Relaxed structures from a DFT study of Lu in place of Ga at the 180° domain wall on (21-30) in wurtzite GaN

They can include metastable forms and reference structures, such as a clean host or a free molecule. Learned potentials proposed many of the starting structures, and made any amorphous part.

The defect with the wall at one place (Ga107LuN108), relaxed in r2SCAN+rVV10:
216
Lattice="10.3488 0 0 0 8.4054 0 -0.0001 2.9988 28.1843" pbc="T T T"
N 2.781 0.244 0.389
N 7.955 0.244 0.389
Ga 4.756 0.259 0.396
Ga 9.93 0.26 0.395
N 0.194 2.029 0.737
Ga 2.169 2.012 0.741
N 5.367 2.029 0.74
Ga 7.342 2.012 0.741
N 2.777 5.658 1.437
Ga 4.756 5.661 1.449
N 7.95 5.657 1.437
Ga 9.93 5.662 1.445
Ga 2.147 7.442 1.743
Ga 7.321 7.442 1.743
N 0.209 7.45 1.752
N 5.383 7.451 1.756
Ga 4.733 2.649 2.445
Ga 9.908 2.649 2.439
N 2.792 2.651 2.449
N 7.966 2.651 2.449
N 0.207 4.441 2.788
Ga 2.149 4.447 2.786
N 5.38 4.441 2.798
Ga 7.322 4.447 2.787
N 2.788 8.052 3.481
Ga 4.734 8.055 3.49
N 7.962 8.052 3.481
Ga 9.908 8.055 3.483
N 0.202 1.446 3.822
Ga 2.149 1.444 3.83
N 5.375 1.447 3.832
Ga 7.323 1.444 3.831
N 2.79 5.048 4.521
Ga 4.735 5.048 4.529
N 7.962 5.048 4.521
Ga 9.909 5.049 4.514
N 0.202 6.847 4.858
Ga 2.152 6.849 4.863
N 5.376 6.849 4.867
Ga 7.325 6.849 4.863
N 2.79 2.046 5.56
Ga 4.738 2.046 5.564
N 7.963 2.047 5.56
Ga 9.912 2.045 5.551
N 0.205 3.844 5.882
Ga 2.153 3.847 5.903
N 5.376 3.846 5.911
Ga 7.323 3.847 5.903
N 2.79 7.449 6.596
Ga 4.738 7.449 6.601
N 7.964 7.45 6.596
Ga 9.913 7.448 6.59
N 0.204 0.841 6.93
Ga 2.152 0.844 6.943
N 5.377 0.844 6.949
Ga 7.326 0.845 6.944
N 2.794 4.447 7.635
Ga 4.741 4.447 7.646
N 7.962 4.448 7.634
Ga 9.912 4.448 7.603
N 0.203 6.24 7.964
Ga 2.151 6.246 7.976
Ga 7.322 6.248 7.976
N 5.376 6.25 7.987
N 2.79 1.442 8.676
Ga 4.737 1.447 8.68
N 7.967 1.444 8.676
Ga 9.918 1.445 8.658
Ga 2.153 3.243 9.012
N 5.378 3.244 9.033
Ga 7.323 3.242 9.014
N 0.208 3.251 8.964
N 2.796 6.849 9.71
Ga 4.737 6.848 9.725
Ga 9.912 6.832 9.698
N 7.968 6.852 9.709
N 0.212 8.614 10.014
Ga 2.153 8.642 10.062
N 5.38 8.647 10.067
Ga 7.32 8.645 10.059
N 2.811 3.849 10.748
N 7.975 3.855 10.746
Ga 9.915 3.866 10.686
Ga 4.747 3.856 10.776
N 0.193 5.646 11.076
Ga 2.174 5.635 11.068
N 5.365 5.644 11.083
Ga 7.344 5.642 11.068
Ga 9.929 9.259 11.704
N 2.794 9.257 11.771
Ga 4.769 9.285 11.784
N 7.955 9.263 11.765
N 0.228 2.6 11.925
Ga 2.182 2.624 12.094
Ga 7.365 2.635 12.111
N 5.398 2.653 12.143
N 2.239 6.249 12.914
Ga 0.261 6.326 12.913
Ga 5.429 6.272 12.922
N 7.396 6.27 12.908
Ga 2.845 8.022 13.273
N 4.818 8.04 13.276
Ga 8.029 8.034 13.27
N 10.008 8.099 13.26
Lu 0.094 3.239 13.949
N 2.293 3.239 13.94
Ga 5.463 3.257 13.986
N 7.515 3.251 13.974
Ga 2.878 5.034 14.271
N 4.829 5.049 14.293
Ga 8.011 5.11 14.302
N 9.927 5.26 14.331
Ga 0.275 8.604 15.028
N 2.223 8.645 14.993
Ga 5.447 8.64 14.988
N 7.383 8.627 14.992
Ga 2.874 2.041 15.324
N 4.83 2.041 15.342
Ga 8.008 2.001 15.397
N 9.922 1.9 15.518
N 2.233 5.639 16.021
Ga 5.44 5.652 16.046
N 7.379 5.649 16.053
Ga 0.283 5.669 16.068
Ga 2.861 7.442 16.384
Ga 8.04 7.441 16.396
N 9.984 7.436 16.434
N 4.806 7.451 16.385
Ga 0.277 2.611 17.142
N 2.229 2.633 17.072
Ga 5.438 2.644 17.092
N 7.378 2.643 17.105
Ga 2.855 4.44 17.417
N 4.802 4.445 17.423
Ga 8.034 4.441 17.424
N 9.987 4.429 17.425
N 2.222 8.044 18.117
Ga 5.448 8.047 18.119
N 7.396 8.05 18.122
Ga 0.272 8.052 18.146
Ga 2.861 9.844 18.467
N 4.806 9.844 18.47
Ga 8.036 9.847 18.484
N 9.982 9.839 18.529
Ga 0.271 5.041 19.162
N 2.22 5.042 19.152
Ga 5.448 5.044 19.155
N 7.398 5.044 19.157
Ga 2.861 6.843 19.502
N 4.81 6.844 19.502
Ga 8.035 6.844 19.506
N 9.983 6.838 19.518
Ga 0.277 10.448 20.235
N 2.226 10.448 20.202
Ga 5.447 10.447 20.202
N 7.393 10.448 20.21
Ga 2.862 3.844 20.539
N 4.81 3.844 20.54
Ga 8.035 3.844 20.544
N 9.984 3.845 20.551
Ga 0.274 7.443 21.245
N 2.224 7.445 21.234
Ga 5.449 7.445 21.235
N 7.397 7.446 21.237
Ga 2.864 9.245 21.584
N 4.811 9.245 21.585
Ga 8.036 9.245 21.59
N 9.984 9.24 21.605
Ga 0.275 4.446 22.28
N 2.224 4.445 22.271
Ga 5.449 4.444 22.272
N 7.397 4.446 22.275
Ga 2.863 6.244 22.619
N 4.811 6.244 22.619
Ga 8.037 6.245 22.621
N 9.985 6.243 22.627
Ga 0.275 9.846 23.329
N 2.225 9.847 23.317
Ga 5.449 9.847 23.317
N 7.398 9.848 23.32
Ga 2.866 3.243 23.652
N 4.812 3.244 23.656
Ga 8.04 3.243 23.654
N 9.987 3.243 23.66
N 2.225 6.843 24.35
Ga 5.452 6.847 24.348
Ga 0.277 6.847 24.353
N 7.399 6.844 24.351
Ga 2.868 8.641 24.693
N 4.813 8.643 24.7
Ga 8.041 8.641 24.695
N 9.987 8.642 24.707
Ga 0.278 3.844 25.394
N 2.221 3.85 25.383
Ga 5.452 3.844 25.392
N 7.395 3.85 25.384
Ga 2.868 5.641 25.737
N 4.809 5.639 25.731
Ga 8.042 5.641 25.738
N 9.983 5.639 25.733
N 2.218 9.246 26.426
N 7.391 9.246 26.427
Ga 0.28 9.254 26.44
Ga 5.454 9.254 26.437
Ga 2.846 11.035 26.731
N 4.825 11.039 26.742
Ga 8.019 11.035 26.732
N 9.999 11.039 26.743
Ga 0.258 6.279 27.439
N 2.234 6.262 27.441
Ga 5.432 6.278 27.439
N 7.407 6.261 27.442
Ga 2.846 8.031 27.784
N 4.821 8.047 27.792
Ga 8.019 8.031 27.784
N 9.993 8.046 27.791

The defect with the wall at one place (Ga107LuN108), relaxed in r2SCAN+rVV10:
216
Lattice="10.3488 0 0 0 8.4054 0 -0.0001 2.9988 28.1843" pbc="T T T"
N 2.781 0.244 0.389
N 7.955 0.244 0.389
Ga 4.755 0.26 0.397
Ga 9.93 0.26 0.396
N 0.193 2.029 0.737
Ga 2.169 2.012 0.741
N 5.367 2.03 0.74
Ga 7.342 2.012 0.741
N 2.777 5.658 1.437
Ga 4.755 5.662 1.449
N 7.949 5.658 1.436
Ga 9.929 5.663 1.444
Ga 2.147 7.443 1.743
Ga 7.32 7.442 1.743
N 0.208 7.45 1.752
N 5.382 7.451 1.756
Ga 4.732 2.65 2.444
Ga 9.906 2.65 2.439
N 2.791 2.652 2.45
N 7.965 2.652 2.449
N 0.205 4.441 2.787
Ga 2.147 4.448 2.785
N 5.378 4.441 2.797
Ga 7.32 4.448 2.785
N 2.786 8.053 3.481
Ga 4.732 8.056 3.489
N 7.96 8.053 3.48
Ga 9.907 8.055 3.483
N 0.2 1.446 3.823
Ga 2.147 1.444 3.831
N 5.373 1.448 3.832
Ga 7.321 1.444 3.83
N 2.787 5.049 4.52
Ga 4.733 5.049 4.527
N 7.96 5.049 4.519
Ga 9.907 5.05 4.512
N 0.199 6.848 4.859
Ga 2.149 6.85 4.864
N 5.373 6.849 4.868
Ga 7.323 6.85 4.862
N 2.787 2.047 5.561
Ga 4.735 2.046 5.563
N 7.961 2.047 5.559
Ga 9.91 2.045 5.551
N 0.202 3.845 5.879
Ga 2.149 3.848 5.9
N 5.373 3.847 5.907
Ga 7.32 3.848 5.899
N 2.786 7.45 6.599
Ga 4.735 7.451 6.6
N 7.961 7.452 6.595
Ga 9.91 7.451 6.59
N 0.201 0.844 6.932
Ga 2.148 0.845 6.944
N 5.374 0.846 6.95
Ga 7.323 0.846 6.943
N 2.791 4.449 7.631
Ga 4.736 4.448 7.64
N 7.958 4.45 7.628
Ga 9.906 4.449 7.598
N 0.2 6.239 7.964
Ga 2.149 6.246 7.981
N 5.372 6.25 7.987
Ga 7.32 6.249 7.976
N 2.787 1.446 8.68
Ga 4.736 1.447 8.683
N 7.964 1.447 8.677
Ga 9.916 1.445 8.663
N 5.373 3.249 9.027
Ga 7.319 3.248 9.009
N 0.203 3.256 8.961
Ga 2.148 3.25 9.011
N 2.785 6.841 9.717
N 7.959 6.847 9.707
Ga 9.908 6.834 9.691
Ga 4.731 6.852 9.718
N 0.203 8.617 10.02
Ga 2.148 8.64 10.056
Ga 7.318 8.645 10.052
N 5.372 8.651 10.071
N 2.802 3.86 10.743
N 7.966 3.862 10.738
Ga 9.91 3.863 10.681
Ga 4.742 3.851 10.767
Ga 2.145 5.648 11.116
N 5.373 5.649 11.105
N 0.197 5.653 11.107
Ga 7.313 5.651 11.095
Ga 9.911 9.236 11.739
N 2.805 9.24 11.793
N 7.97 9.247 11.789
Ga 4.74 9.264 11.814
N 0.22 2.592 11.911
Ga 2.178 2.627 12.077
N 5.389 2.646 12.131
Ga 7.362 2.639 12.096
N 2.783 6.262 12.827
Ga 4.761 6.284 12.82
N 7.925 6.281 12.798
Ga 9.904 6.352 12.806
Ga 2.171 8.04 13.169
N 0.197 8.108 13.167
N 5.357 8.06 13.178
Ga 7.329 8.051 13.161
Lu 0.099 3.239 13.937
N 2.292 3.228 13.929
N 7.512 3.244 13.961
Ga 5.463 3.26 13.971
Ga 2.861 5.005 14.311
N 4.851 5.034 14.313
Ga 7.995 5.085 14.328
N 9.954 5.241 14.358
N 2.243 8.643 15.018
Ga 5.423 8.649 15.03
N 7.395 8.629 15.019
Ga 0.259 8.607 15.065
Ga 2.876 2.031 15.317
N 4.828 2.049 15.337
Ga 8.011 1.995 15.387
N 9.923 1.907 15.514
N 2.235 5.638 16.033
Ga 5.446 5.649 16.04
Ga 0.29 5.667 16.072
N 7.381 5.651 16.056
Ga 2.865 7.44 16.382
N 4.804 7.442 16.391
Ga 8.044 7.442 16.391
N 9.984 7.43 16.444
Ga 0.282 2.614 17.142
N 2.233 2.634 17.07
Ga 5.443 2.647 17.09
N 7.383 2.644 17.1
Ga 2.863 4.435 17.425
N 4.808 4.446 17.426
Ga 8.04 4.439 17.428
N 9.992 4.429 17.431
N 2.227 8.041 18.12
Ga 5.454 8.045 18.124
N 7.401 8.047 18.123
Ga 0.278 8.052 18.154
Ga 2.864 9.842 18.465
N 4.811 9.844 18.467
Ga 8.039 9.846 18.48
N 9.986 9.839 18.528
Ga 0.276 5.04 19.166
N 2.225 5.041 19.156
Ga 5.453 5.043 19.157
N 7.403 5.044 19.159
Ga 2.865 6.842 19.505
N 4.814 6.843 19.504
Ga 8.04 6.844 19.508
N 9.987 6.837 19.521
Ga 0.281 10.447 20.235
N 2.23 10.446 20.201
Ga 5.451 10.446 20.201
N 7.398 10.448 20.208
Ga 2.866 3.842 20.542
N 4.814 3.843 20.541
Ga 8.04 3.843 20.546
N 9.988 3.843 20.554
Ga 0.278 7.443 21.248
N 2.227 7.444 21.237
Ga 5.453 7.445 21.237
N 7.401 7.446 21.239
Ga 2.867 9.244 21.585
N 4.815 9.244 21.584
Ga 8.04 9.245 21.589
N 9.988 9.24 21.605
Ga 0.279 4.445 22.282
N 2.228 4.444 22.273
Ga 5.453 4.443 22.274
N 7.401 4.445 22.275
Ga 2.867 6.243 22.621
N 4.815 6.243 22.62
Ga 8.04 6.244 22.623
N 9.988 6.242 22.629
Ga 0.278 9.845 23.329
N 2.228 9.847 23.317
Ga 5.452 9.846 23.318
N 7.401 9.848 23.32
Ga 2.869 3.243 23.654
N 4.815 3.243 23.657
Ga 8.043 3.243 23.655
N 9.989 3.243 23.662
Ga 5.454 6.846 24.35
Ga 0.28 6.847 24.355
N 2.228 6.843 24.351
N 7.401 6.843 24.352
Ga 2.87 8.64 24.694
N 4.816 8.643 24.7
Ga 8.043 8.64 24.695
N 9.989 8.642 24.707
Ga 0.28 3.844 25.396
N 2.223 3.85 25.384
Ga 5.454 3.844 25.393
N 7.396 3.85 25.385
Ga 2.87 5.641 25.738
N 4.81 5.639 25.731
Ga 8.043 5.641 25.738
N 9.984 5.638 25.734
N 2.219 9.246 26.426
N 7.392 9.246 26.427
Ga 0.281 9.254 26.441
Ga 5.455 9.254 26.437
Ga 2.847 11.035 26.732
N 4.826 11.039 26.743
Ga 8.02 11.035 26.732
N 10 11.039 26.744
Ga 0.259 6.279 27.44
N 2.235 6.262 27.442
Ga 5.433 6.279 27.439
N 7.408 6.261 27.442
Ga 2.847 8.031 27.784
N 4.821 8.047 27.792
Ga 8.019 8.031 27.784
N 9.994 8.046 27.791

The defect with the wall at one place (Ga107LuN108), relaxed in r2SCAN+rVV10:
216
Lattice="10.3488 0 0 0 8.4054 0 -0.0001 2.9988 28.1843" pbc="T T T"
N 2.784 0.244 0.392
N 7.957 0.244 0.392
Ga 4.759 0.26 0.399
Ga 9.933 0.26 0.398
N 0.196 2.029 0.74
Ga 2.171 2.012 0.743
N 5.37 2.03 0.741
Ga 7.345 2.012 0.743
N 2.779 5.658 1.439
N 7.952 5.658 1.439
Ga 9.932 5.662 1.447
Ga 4.758 5.662 1.45
Ga 2.149 7.442 1.745
Ga 7.323 7.442 1.746
N 0.211 7.45 1.755
N 5.385 7.451 1.758
Ga 4.734 2.65 2.445
Ga 9.909 2.65 2.442
N 2.794 2.652 2.451
N 7.967 2.652 2.451
N 0.208 4.441 2.791
Ga 2.15 4.448 2.787
N 5.381 4.442 2.799
Ga 7.323 4.448 2.789
N 2.788 8.053 3.483
Ga 4.734 8.056 3.491
N 7.962 8.053 3.484
Ga 9.909 8.055 3.487
N 0.202 1.446 3.825
Ga 2.149 1.444 3.832
N 5.376 1.448 3.833
Ga 7.323 1.444 3.833
N 2.789 5.05 4.521
Ga 4.735 5.049 4.529
N 7.962 5.049 4.524
Ga 9.909 5.05 4.517
N 0.201 6.848 4.862
N 5.376 6.85 4.87
Ga 7.325 6.85 4.867
Ga 2.151 6.85 4.866
N 2.789 2.048 5.561
Ga 4.737 2.047 5.563
N 7.962 2.048 5.562
Ga 9.911 2.046 5.553
N 0.203 3.845 5.885
Ga 2.151 3.849 5.901
N 5.375 3.847 5.908
Ga 7.322 3.848 5.906
N 2.789 7.452 6.6
Ga 4.737 7.451 6.603
N 7.962 7.45 6.601
Ga 9.912 7.45 6.595
N 0.202 0.844 6.933
Ga 2.15 0.846 6.944
N 5.375 0.846 6.949
Ga 7.325 0.846 6.946
Ga 4.739 4.449 7.639
N 7.96 4.449 7.637
N 2.792 4.451 7.63
Ga 9.908 4.45 7.605
N 0.202 6.241 7.969
Ga 2.151 6.248 7.981
N 5.375 6.25 7.989
Ga 7.322 6.248 7.985
N 2.787 1.45 8.678
Ga 4.736 1.448 8.68
N 7.966 1.446 8.678
Ga 9.916 1.446 8.663
N 5.379 3.247 9.024
Ga 7.325 3.246 9.024
N 0.201 3.256 8.97
Ga 2.148 3.254 9.011
N 2.789 6.847 9.716
N 7.962 6.846 9.72
Ga 9.911 6.833 9.701
Ga 4.739 6.85 9.723
N 0.202 8.621 10.022
Ga 2.147 8.645 10.052
Ga 7.322 8.649 10.057
N 5.377 8.653 10.063
N 2.807 3.866 10.736
Ga 9.909 3.857 10.693
N 7.956 3.844 10.762
Ga 4.748 3.861 10.751
Ga 7.326 5.647 11.107
N 0.195 5.653 11.113
Ga 2.146 5.652 11.104
N 5.381 5.656 11.113
Ga 9.907 9.24 11.739
N 2.81 9.243 11.786
Ga 4.745 9.247 11.802
N 7.959 9.255 11.793
N 0.265 2.59 11.925
Ga 2.178 2.634 12.079
Ga 7.308 2.643 12.162
N 5.355 2.651 12.152
N 7.961 6.245 12.85
N 2.807 6.268 12.831
Ga 4.742 6.268 12.85
Ga 9.903 6.319 12.848
Ga 7.343 8.042 13.159
N 0.182 8.105 13.156
Ga 2.162 8.055 13.152
N 5.367 8.051 13.168
N 7.896 3.237 13.893
N 2.674 3.26 13.869
Ga 4.721 3.28 13.866
Lu 10.091 3.253 13.882
Ga 7.326 5.024 14.216
Ga 2.198 5.105 14.23
N 5.335 5.052 14.222
N 0.242 5.263 14.262
N 2.231 8.627 15.012
N 7.401 8.633 15.012
Ga 5.427 8.668 15.011
Ga 0.256 8.6 15.054
Ga 2.822 2.001 15.375
N 4.793 2.035 15.354
Ga 8.016 1.991 15.388
N 9.973 1.906 15.525
N 7.403 5.644 16.058
Ga 0.293 5.681 16.125
N 2.275 5.65 16.093
Ga 5.424 5.658 16.073
Ga 2.88 7.444 16.388
Ga 8.037 7.43 16.376
N 9.973 7.431 16.438
N 4.814 7.456 16.383
N 2.225 2.639 17.096
Ga 5.45 2.644 17.068
N 7.389 2.641 17.09
Ga 0.283 2.614 17.153
Ga 2.879 4.433 17.437
N 4.818 4.436 17.43
Ga 8.041 4.439 17.415
N 9.99 4.425 17.438
N 2.229 8.048 18.124
N 7.405 8.044 18.118
Ga 5.462 8.051 18.122
Ga 0.279 8.055 18.152
Ga 2.873 9.841 18.48
N 4.819 9.849 18.464
Ga 8.04 9.842 18.477
N 9.985 9.838 18.535
Ga 0.282 5.038 19.174
N 2.23 5.039 19.166
Ga 5.463 5.042 19.162
N 7.409 5.04 19.156
Ga 2.868 6.842 19.505
N 4.818 6.843 19.5
Ga 8.044 6.842 19.503
N 9.993 6.836 19.519
Ga 0.285 10.445 20.239
N 2.234 10.447 20.21
Ga 5.456 10.447 20.199
N 7.402 10.446 20.206
N 4.819 3.843 20.543
Ga 8.044 3.841 20.544
Ga 2.871 3.843 20.55
N 9.992 3.841 20.558
Ga 0.282 7.442 21.248
N 2.232 7.444 21.238
Ga 5.457 7.444 21.234
N 7.405 7.443 21.236
Ga 2.872 9.243 21.59
N 4.819 9.244 21.584
Ga 8.043 9.243 21.588
N 9.991 9.238 21.608
Ga 0.283 4.444 22.286
N 2.231 4.444 22.28
Ga 5.458 4.442 22.276
N 7.406 4.443 22.275
Ga 2.871 6.243 22.623
N 4.819 6.243 22.619
Ga 8.044 6.243 22.621
N 9.992 6.241 22.63
Ga 0.282 9.844 23.332
N 2.232 9.846 23.321
Ga 5.456 9.845 23.317
N 7.405 9.846 23.319
Ga 2.873 3.242 23.658
N 4.819 3.242 23.658
Ga 8.046 3.242 23.655
N 9.993 3.241 23.665
Ga 5.458 6.846 24.349
Ga 0.284 6.846 24.356
N 2.232 6.843 24.353
N 7.406 6.842 24.352
Ga 2.874 8.64 24.697
N 4.82 8.643 24.701
Ga 8.047 8.64 24.696
N 9.993 8.641 24.71
Ga 0.283 3.843 25.398
N 2.226 3.849 25.387
Ga 5.458 3.843 25.394
N 7.4 3.849 25.386
Ga 2.873 5.641 25.74
N 4.814 5.639 25.732
Ga 8.047 5.64 25.739
N 9.988 5.638 25.735
N 2.223 9.245 26.429
N 7.396 9.245 26.428
Ga 0.284 9.254 26.443
Ga 5.458 9.254 26.439
Ga 2.85 11.034 26.735
N 4.829 11.039 26.745
Ga 8.024 11.034 26.734
N 10.003 11.038 26.747
Ga 0.262 6.279 27.442
N 2.238 6.261 27.443
Ga 5.436 6.278 27.44
N 7.411 6.261 27.443
Ga 2.85 8.031 27.787
N 4.824 8.047 27.793
Ga 8.022 8.03 27.786
N 9.997 8.046 27.794

The defect with the wall at one place (Ga107LuN108), relaxed in r2SCAN+rVV10:
216
Lattice="10.3488 0 0 0 8.4054 0 -0.0001 2.9988 28.1843" pbc="T T T"
N 2.784 0.244 0.392
N 7.957 0.243 0.39
Ga 4.758 0.26 0.399
Ga 9.932 0.26 0.397
N 0.195 2.029 0.74
Ga 2.171 2.012 0.744
N 5.369 2.03 0.742
Ga 7.345 2.012 0.743
N 2.778 5.658 1.44
N 7.951 5.657 1.439
Ga 9.931 5.662 1.448
Ga 4.757 5.662 1.452
Ga 2.148 7.442 1.745
Ga 7.322 7.442 1.745
N 0.21 7.45 1.755
N 5.384 7.451 1.758
Ga 4.733 2.649 2.446
Ga 9.908 2.649 2.442
N 2.792 2.651 2.452
N 7.966 2.651 2.451
N 0.206 4.441 2.792
Ga 2.148 4.447 2.788
N 5.38 4.441 2.799
Ga 7.322 4.447 2.788
N 2.787 8.052 3.483
Ga 4.733 8.055 3.491
N 7.961 8.052 3.483
Ga 9.907 8.055 3.486
N 0.2 1.446 3.827
Ga 2.148 1.443 3.833
N 5.374 1.447 3.833
Ga 7.322 1.443 3.833
N 2.787 5.048 4.523
Ga 4.733 5.048 4.529
N 7.96 5.048 4.523
Ga 9.907 5.049 4.519
N 0.199 6.848 4.862
Ga 2.149 6.849 4.865
N 5.373 6.849 4.869
Ga 7.323 6.849 4.866
N 2.786 2.046 5.562
Ga 4.734 2.046 5.564
N 7.96 2.046 5.562
Ga 9.909 2.045 5.555
N 0.2 3.844 5.889
Ga 2.148 3.847 5.904
N 5.372 3.846 5.909
Ga 7.32 3.847 5.905
Ga 4.733 7.45 6.602
N 7.959 7.45 6.599
Ga 9.908 7.449 6.593
N 2.785 7.45 6.599
N 0.199 0.843 6.936
Ga 2.147 0.845 6.946
N 5.372 0.845 6.95
Ga 7.321 0.845 6.946
N 2.787 4.448 7.634
Ga 4.734 4.447 7.64
N 7.957 4.448 7.636
Ga 9.905 4.448 7.611
N 0.198 6.241 7.97
Ga 2.147 6.246 7.981
N 5.371 6.248 7.986
Ga 7.318 6.247 7.982
N 2.783 1.447 8.68
Ga 4.732 1.446 8.681
N 7.96 1.445 8.678
Ga 9.91 1.444 8.665
Ga 2.144 3.25 9.017
N 5.373 3.247 9.025
Ga 7.32 3.246 9.02
N 0.196 3.252 8.979
N 2.784 6.846 9.714
Ga 4.733 6.847 9.719
N 7.958 6.846 9.714
Ga 9.906 6.835 9.699
N 0.197 8.624 10.031
Ga 2.144 8.644 10.06
N 5.372 8.648 10.065
Ga 7.319 8.646 10.06
N 2.793 3.862 10.744
Ga 9.909 3.852 10.704
N 7.953 3.845 10.758
Ga 4.734 3.856 10.755
Ga 7.32 5.65 11.101
N 0.19 5.653 11.105
Ga 2.141 5.653 11.103
N 5.375 5.654 11.11
Ga 9.905 9.242 11.745
N 2.794 9.232 11.794
Ga 4.733 9.243 11.798
N 7.952 9.25 11.795
N 0.254 2.601 11.969
Ga 2.174 2.631 12.102
N 5.332 2.647 12.149
Ga 7.276 2.639 12.13
N 2.794 6.269 12.828
Ga 4.73 6.261 12.842
N 7.957 6.252 12.839
Ga 9.905 6.302 12.838
N 0.193 8.095 13.179
Ga 2.138 8.057 13.195
N 5.384 8.052 13.191
Ga 7.323 8.051 13.196
N 2.736 3.242 13.892
N 7.819 3.239 13.887
Lu 9.957 3.244 13.904
Ga 4.709 3.253 13.904
Ga 7.289 5.047 14.193
Ga 2.199 5.083 14.217
N 5.31 5.055 14.22
N 0.241 5.227 14.243
N 2.792 8.64 14.908
Ga 9.935 8.629 14.942
Ga 4.758 8.668 14.907
N 7.948 8.652 14.916
Ga 2.203 2.001 15.305
N 5.319 2.045 15.28
Ga 7.294 2.01 15.263
N 0.251 1.916 15.418
N 7.398 5.633 16.045
N 2.271 5.644 16.08
Ga 0.296 5.689 16.101
Ga 5.422 5.661 16.067
Ga 2.863 7.42 16.42
N 4.837 7.44 16.412
Ga 8.008 7.401 16.412
N 9.977 7.42 16.449
N 7.409 2.64 17.101
N 2.282 2.658 17.135
Ga 5.426 2.654 17.127
Ga 0.303 2.631 17.185
Ga 2.892 4.442 17.436
N 4.824 4.449 17.436
Ga 8.05 4.427 17.401
N 9.996 4.431 17.424
Ga 5.467 8.05 18.123
N 7.405 8.048 18.125
Ga 0.285 8.056 18.134
N 2.229 8.056 18.127
Ga 2.885 9.845 18.485
N 4.823 9.839 18.484
Ga 8.046 9.846 18.463
N 9.988 9.836 18.519
N 7.419 5.042 19.148
Ga 0.288 5.047 19.167
N 2.235 5.049 19.167
Ga 5.473 5.051 19.167
Ga 2.874 6.846 19.512
N 4.823 6.847 19.508
Ga 8.052 6.841 19.506
N 9.999 6.844 19.515
Ga 0.289 10.446 20.234
N 2.237 10.448 20.215
Ga 5.467 10.448 20.212
N 7.411 10.446 20.202
Ga 2.875 3.846 20.547
N 4.825 3.845 20.543
Ga 8.05 3.843 20.538
N 9.998 3.844 20.549
Ga 0.287 7.444 21.245
N 2.236 7.449 21.242
Ga 5.462 7.446 21.239
N 7.41 7.445 21.236
Ga 2.876 9.247 21.594
N 4.824 9.246 21.59
Ga 8.048 9.245 21.586
N 9.996 9.241 21.603
Ga 0.287 4.445 22.281
N 2.236 4.446 22.279
Ga 5.461 4.444 22.277
N 7.41 4.444 22.272
Ga 2.874 6.245 22.624
N 4.823 6.244 22.622
Ga 8.048 6.244 22.621
N 9.996 6.243 22.627
Ga 0.285 9.846 23.33
N 2.235 9.848 23.324
Ga 5.46 9.847 23.323
N 7.409 9.848 23.319
Ga 2.876 3.244 23.658
N 4.822 3.244 23.66
Ga 8.049 3.243 23.654
N 9.996 3.244 23.661
Ga 0.286 6.847 24.355
N 2.234 6.844 24.354
Ga 5.461 6.847 24.352
N 7.408 6.843 24.352
Ga 2.876 8.641 24.699
N 4.822 8.643 24.703
Ga 8.049 8.641 24.696
N 9.995 8.642 24.708
Ga 0.285 3.844 25.396
Ga 5.46 3.844 25.395
N 7.402 3.85 25.384
N 2.228 3.85 25.387
Ga 2.875 5.641 25.741
N 4.816 5.64 25.733
Ga 8.049 5.641 25.739
N 9.99 5.639 25.734
N 2.224 9.246 26.43
N 7.398 9.246 26.427
Ga 0.285 9.254 26.442
Ga 5.46 9.254 26.441
Ga 2.851 11.035 26.735
N 4.83 11.04 26.745
Ga 8.025 11.035 26.733
N 10.004 11.039 26.745
Ga 0.263 6.279 27.442
N 2.238 6.261 27.444
Ga 5.437 6.279 27.442
N 7.412 6.26 27.443
Ga 2.85 8.031 27.788
N 4.825 8.047 27.795
Ga 8.023 8.03 27.786
N 9.997 8.046 27.793
